Relaxed point defects in AsSbNa2O6 (Imma)

Each is one defect in a periodic cell, named by the atoms that it adds and removes. Nearby atoms may have rearranged, and its site needn't be the most stable one. Unless it was free, the lattice is the bulk crystal's, which may come from another functional.

One interstitial He atom (As8HeNa16O48Sb8), relaxed in r2SCAN with the lattice free:
81
Lattice="7.0819 -6.9497 0 7.0819 6.9497 0 0.0001 20.8491 9.8903" pbc="T T T"
O 7.1 -1.737 0.603
O 7.105 5.212 0.605
O 5.758 0.266 1.213
O 8.435 0.271 1.21
O 1.353 3.204 1.21
O 5.769 3.206 1.217
O 8.446 3.205 1.208
O 12.84 3.209 1.214
O 5.769 7.219 1.217
O 8.446 7.219 1.208
He 3.563 5.212 1.307
O 3.561 1.74 1.584
O 10.643 1.735 1.584
Sb 5.331 1.738 2.461
Sb 8.871 1.736 2.458
Na 1.728 5.212 2.481
Na 5.389 5.212 2.489
Na 8.879 5.212 2.457
Na 12.4 5.212 2.461
Sb 5.331 8.687 2.461
Sb 8.871 8.688 2.458
O 7.102 1.736 3.337
O 7.102 8.689 3.337
O 4.903 3.205 3.712
O 9.303 3.208 3.704
O 2.221 7.215 3.705
O 4.903 7.219 3.712
O 9.303 7.217 3.704
O 11.981 7.218 3.709
O 4.899 10.157 3.709
O 9.302 10.159 3.705
O 3.559 12.162 4.317
O 10.646 12.162 4.321
As 3.558 6.948 4.932
Na 7.103 6.955 4.937
As 10.639 6.951 4.933
Na 0.021 10.419 4.937
As 3.557 10.424 4.933
Na 7.095 10.421 4.938
As 10.64 10.426 4.932
Na 7.095 13.903 4.938
O 3.554 8.687 5.548
O 10.636 8.688 5.548
O 4.896 10.69 6.159
O 9.297 10.693 6.155
O 2.214 13.632 6.154
O 4.896 13.634 6.159
O 9.297 13.631 6.155
O 11.977 13.634 6.162
O 4.895 17.64 6.162
O 9.296 17.642 6.154
O 7.096 12.162 6.529
O 7.096 19.112 6.528
Sb 5.326 12.162 7.406
Sb 8.868 12.162 7.403
Na 1.785 15.639 7.4
Na 5.331 15.638 7.405
Na 8.867 15.635 7.4
Na 12.413 15.636 7.405
Sb 5.326 19.112 7.406
Sb 8.867 19.112 7.403
O 3.555 19.112 8.281
O 10.637 19.112 8.273
O 8.436 13.633 8.649
O 1.354 17.641 8.649
O 8.436 17.641 8.649
O 8.436 20.583 8.649
O 5.755 13.63 8.657
O 5.756 17.643 8.655
O 12.837 17.644 8.657
O 5.756 20.58 8.655
O 7.096 15.637 9.259
O 7.096 22.587 9.259
Na 10.639 17.345 9.848
Na 10.639 20.878 9.848
As 7.1 13.9 9.878
Na 3.558 17.377 9.878
As 7.098 17.373 9.877
Na 3.558 20.847 9.878
As 7.098 20.85 9.877
As 7.1 24.323 9.878
